Relaxed structures from a DFT study of interstitial F in amorphous In-Zn oxide (In:Zn = 5:1)

They can include metastable forms and reference structures, such as a clean host or a free molecule. Learned potentials proposed many of the starting structures, and made any amorphous part.

A periodic cell (FIn60O102Zn12, charge -1), relaxed in r2SCAN:
175
Lattice="13.2524 0 0 0 13.2524 0 0 0 13.2524" pbc="T T T"
In 6.852 9.667 0.014
O 4.298 2.34 0.142
O 4.766 9.92 0.249
In 7.492 6.445 0.325
Zn 4.264 11.735 0.317
O 6.333 4.69 0.459
In 10.062 11.474 0.582
O 11.357 2.825 0.663
O 6.011 12.731 0.768
O 8.791 13.235 0.762
O 1.644 4.109 1.001
Zn 9.689 4.325 1.08
O 1.498 9.266 1.287
O 3.044 12.929 1.317
O 6.797 8.087 1.352
O 8.389 10.492 1.406
O 11.649 10.196 1.503
In 10.116 1.376 1.645
In 4.766 1.015 1.757
In 12.637 4.571 1.829
In 12.883 8.311 1.845
In 12.931 11.955 1.751
In 1.531 2.179 1.853
In 2.302 5.945 1.894
O 10.885 7.59 1.929
O 11.013 12.744 2.061
O 8.764 2.943 2.157
O 8.277 5.722 2.195
In 6.933 4.098 2.399
O 3.494 7.66 2.401
In 7.198 11.978 2.454
O 0.507 0.529 2.575
O 0.335 6.358 2.555
Zn 10.16 9.476 2.639
O 10.802 4.719 2.803
O 5.93 2.349 2.975
O 3.184 1.806 3.08
Zn 7.263 8.557 3.066
O 0.286 3.27 3.203
In 2.238 9.373 3.287
O 0.864 11.283 3.303
In 2.412 12.789 3.354
In 9.858 6.531 3.458
O 5.502 12.974 3.491
O 3.008 4.995 3.636
O 10.852 1.626 3.709
O 3.468 10.983 3.708
O 8.321 13.196 3.666
O 9.071 8.45 3.942
O 0.074 8.895 3.906
O 6.745 10.37 3.884
O 5.738 4.846 3.986
In 4.288 3.279 4.19
In 9.752 3.396 4.159
In 4.306 6.873 4.2
O 10.711 10.627 4.233
In 12.898 1.442 4.298
In 10.244 12.784 4.272
Zn 1.225 4.399 4.477
O 6.334 7.52 4.46
In 6.764 1.085 4.656
In 12.772 10.815 4.857
In 5.14 11.307 4.882
O 8.894 5.373 4.999
O 1.718 0.529 5.148
O 11.303 7.069 5.096
O 2.683 8.205 5.057
O 12.209 12.91 5.237
O 8.242 2.437 5.306
In 0.151 7.433 5.333
Zn 6.973 9.045 5.523
In 6.878 5.686 5.567
O 0.262 2.866 5.743
In 10.317 9.065 5.741
O 5.061 1.836 5.842
O 1.095 5.72 5.813
O 10.751 3.754 6.026
O 3.214 3.743 6.078
O 4.706 6.232 6.208
O 1.178 10.509 6.182
O 6.407 12.656 6.177
O 9.641 12.96 6.319
O 5.2 9.468 6.392
O 3.778 11.745 6.496
In 2.016 2.148 6.55
O 8.441 9.792 6.578
In 10.258 5.795 6.651
In 3.05 9.519 6.73
In 1.816 12.406 6.716
O 11.675 10.537 6.788
In 2.805 5.857 7.007
In 8.117 11.821 6.958
In 9.156 2.678 7.155
O 6.727 4.25 7.174
O 7.411 7.03 7.15
In 11.459 12.818 7.34
In 4.829 0.14 7.438
In 4.937 3.36 7.418
In 12.341 3.378 7.405
O 10.326 7.753 7.44
O 0.173 8.131 7.372
In 5.452 7.747 7.667
O 2.729 0.722 7.885
O 11.177 1.708 7.902
O 3.294 7.742 8.013
In 0.049 10.144 8.108
O 0.2 12.611 8.051
O 9.22 4.564 8.217
O 11.763 5.23 8.215
O 0.848 2.682 8.409
F 1.157 5.313 8.382
In 8.605 8.401 8.351
O 3.661 4.636 8.609
O 2.149 10.174 8.703
O 8.569 1.64 8.793
O 5.299 1.785 8.78
In 7.341 5.313 8.922
In 12.868 6.854 8.858
O 7.739 11.88 8.943
O 6.716 9 9.051
O 5.692 6.508 9.368
O 4.67 12.407 9.367
O 10.915 12.493 9.38
In 0.974 0.871 9.459
In 2.092 3.847 9.695
Zn 7.072 2.153 9.756
O 8.767 6.633 9.838
In 6.147 10.903 9.789
In 10.369 1.377 9.93
In 10.336 5.196 9.993
In 2.69 8.413 9.978
O 9.527 9.496 9.952
O 12.725 10.128 10.128
O 1.125 7.108 10.25
O 4.491 9.777 10.247
Zn 4.318 5.699 10.366
In 2.976 11.264 10.421
In 9.258 11.577 10.375
O 6.824 3.95 10.469
In 4.369 0.886 10.589
O 2.553 1.932 10.578
O 11.604 6.844 10.62
Zn 5.654 8.108 10.631
O 10.881 3.347 10.73
O 1.284 12.497 10.675
O 12.437 1.078 10.819
In 12.457 12.124 10.98
Zn 8.636 8.043 11.122
O 9.08 0.267 11.229
In 11.312 9.058 11.165
O 3.966 7.369 11.348
O 0.835 4.17 11.358
O 3.869 4.195 11.37
O 6.225 1.421 11.464
O 2.229 9.659 11.732
O 7.269 11.156 11.7
O 10.785 11.184 11.926
O 3.629 12.648 11.932
O 6.966 7.921 12.016
In 12.456 2.855 12.088
In 0.521 6.339 12.052
In 5.707 3.462 12.191
In 2.504 3.179 12.544
O 9.814 8.521 12.549
In 7.411 13.231 12.454
Zn 1.802 13.135 12.689
O 9.289 5.511 12.844
O 12.724 8.229 12.796
Zn 0.663 9.896 12.797
O 0.254 11.829 13.012
O 1.053 1.691 13.077
O 12.286 5.339 13.158
O 2.17 6.701 13.245
In 10.842 6.872 13.188
In 3.303 8.45 13.236

A periodic cell (FIn60O102Zn12, charge -1), relaxed in HSE06:
175
Lattice="13.2524 0 0 0 13.2524 0 0 0 13.2524" pbc="T T T"
O 2.204 6.713 0.002
In 6.861 9.671 0.003
O 4.313 2.341 0.157
O 4.773 9.91 0.25
Zn 4.298 11.745 0.31
In 7.491 6.445 0.351
O 6.364 4.672 0.465
In 10.065 11.51 0.582
O 8.88 0.057 0.682
O 11.422 2.829 0.657
O 6.044 12.745 0.791
O 1.68 4.113 1
Zn 9.657 4.372 1.125
O 6.868 8.114 1.347
O 1.487 9.263 1.303
O 3.079 12.922 1.34
O 8.367 10.56 1.375
O 11.639 10.211 1.495
In 10.162 1.409 1.633
In 4.77 1.013 1.77
In 12.63 4.568 1.815
In 12.922 11.961 1.755
In 1.542 2.194 1.86
In 2.308 5.948 1.898
O 10.9 7.589 1.935
In 12.89 8.306 1.858
O 11.022 12.76 2.07
O 8.783 2.945 2.172
O 8.269 5.708 2.218
In 6.934 4.078 2.408
O 3.47 7.664 2.429
O 0.339 6.348 2.515
In 7.164 11.95 2.497
O 0.523 0.538 2.571
Zn 10.181 9.477 2.647
O 10.808 4.729 2.811
O 5.942 2.327 2.974
O 3.192 1.826 3.078
Zn 7.239 8.567 3.09
O 0.292 3.282 3.193
In 2.231 9.377 3.297
O 0.841 11.29 3.304
In 2.402 12.782 3.347
In 9.858 6.536 3.464
O 5.499 12.961 3.515
O 3.028 5.004 3.637
O 10.86 1.636 3.704
O 3.442 10.987 3.741
O 8.316 13.169 3.668
O 9.077 8.45 3.935
O 0.081 8.886 3.919
O 6.717 10.358 3.907
O 5.769 4.791 4.011
In 4.3 3.274 4.196
In 9.754 3.397 4.163
In 4.263 6.897 4.224
O 10.721 10.628 4.241
In 12.9 1.441 4.284
In 10.244 12.79 4.267
O 6.287 7.501 4.427
Zn 1.238 4.416 4.468
In 6.769 1.079 4.657
In 12.771 10.817 4.864
In 5.124 11.293 4.902
O 8.891 5.381 5.005
O 1.726 0.52 5.14
O 11.307 7.073 5.099
O 2.674 8.233 5.069
O 12.203 12.918 5.226
O 8.26 2.419 5.315
In 0.137 7.446 5.367
In 6.866 5.702 5.559
Zn 6.951 8.968 5.585
O 0.26 2.853 5.735
In 10.292 9.08 5.739
O 5.086 1.847 5.845
O 1.113 5.744 5.806
O 10.752 3.759 6.021
O 3.215 3.717 6.08
O 4.673 6.235 6.203
O 1.173 10.513 6.198
O 6.397 12.657 6.188
O 9.652 12.926 6.314
O 5.169 9.452 6.41
In 2.007 2.138 6.538
O 3.776 11.742 6.513
In 10.264 5.801 6.632
O 8.437 9.815 6.576
In 3.04 9.513 6.745
In 1.82 12.406 6.702
O 11.687 10.535 6.783
In 2.804 5.832 7.017
O 7.357 7.163 7.039
In 8.106 11.826 6.95
In 9.178 2.687 7.148
O 6.688 4.316 7.195
In 11.462 12.816 7.332
In 4.823 0.135 7.441
In 4.943 3.346 7.415
In 12.342 3.367 7.39
O 10.264 7.752 7.402
O 0.14 8.127 7.395
In 5.417 7.728 7.686
O 2.727 0.724 7.862
O 11.178 1.71 7.891
O 3.276 7.725 8.026
O 0.204 12.627 8.028
In 0.044 10.143 8.108
O 9.213 4.581 8.19
O 11.776 5.228 8.185
In 8.573 8.411 8.34
O 0.843 2.669 8.404
F 1.166 5.305 8.4
O 3.649 4.605 8.611
O 2.135 10.153 8.715
O 8.585 1.683 8.788
O 5.3 1.773 8.774
In 12.886 6.835 8.872
O 7.731 11.844 8.93
In 7.339 5.264 8.971
O 6.695 8.988 9.068
In 0.974 0.857 9.447
O 5.707 6.481 9.362
O 4.666 12.403 9.37
O 10.92 12.505 9.372
In 2.092 3.809 9.695
Zn 7.073 2.107 9.774
O 8.754 6.616 9.811
In 6.14 10.896 9.796
In 10.37 1.381 9.918
In 10.353 5.202 9.941
O 9.509 9.495 9.941
In 2.681 8.409 9.982
O 12.697 10.142 10.116
O 1.115 7.11 10.275
O 4.479 9.785 10.255
Zn 4.31 5.687 10.359
In 2.966 11.255 10.424
In 9.259 11.58 10.351
O 6.84 3.913 10.498
In 4.37 0.868 10.587
O 2.562 1.91 10.565
O 11.578 6.861 10.565
Zn 5.654 8.094 10.635
O 10.893 3.361 10.706
O 1.271 12.487 10.66
O 12.438 1.081 10.817
In 12.446 12.127 10.981
Zn 8.635 8.016 11.113
In 11.298 9.058 11.135
O 9.033 0.267 11.158
O 3.958 7.365 11.325
O 0.856 4.156 11.362
O 3.888 4.176 11.375
O 6.209 1.395 11.478
O 2.22 9.654 11.736
O 7.247 11.163 11.7
O 10.771 11.206 11.921
O 3.617 12.636 11.928
O 6.969 7.914 12.025
In 12.465 2.861 12.064
In 0.553 6.346 12.082
In 5.714 3.446 12.207
O 9.836 8.509 12.514
In 7.43 13.226 12.461
In 2.526 3.177 12.553
Zn 1.8 13.136 12.689
O 12.724 8.223 12.793
Zn 0.654 9.896 12.812
O 9.294 5.553 12.887
O 0.25 11.835 13.022
O 1.092 1.698 13.088
O 12.303 5.363 13.151
In 10.861 6.89 13.192
In 3.301 8.468 13.22
